Relaxed crystal structures

UHfN2 (R-3m), relaxed in r2SCAN:
{"group": "R-3m", "cell": {"a": 3.246, "c": 17.198}, "sites": [["U", "3a", 0, 0, 0], ["Hf", "3b", 0, 0, 0.5], ["N", "6c", 0, 0, 0.2384]]}

HfTiN2 (I41/amd), relaxed in r2SCAN:
{"group": "I4_1/amd", "origin": 1, "cell": {"a": 4.405, "c": 8.786}, "sites": [["Ti", "4a", 0, 0, 0], ["Hf", "4b", 0, 0, 0.5], ["N", "8e", 0, 0, 0.2483]]}

HfTiN2 (Pmmn), relaxed in r2SCAN:
{"group": "Pmmn", "origin": 2, "cell": {"a": 3.114, "b": 4.4, "c": 6.214}, "sites": [["Hf", "2a", 0.25, 0.25, 0.1351], ["Ti", "2a", 0.25, 0.25, 0.6162], ["N", "2b", 0.25, 0.75, 0.1283], ["N", "2b", 0.25, 0.75, 0.6183]]}
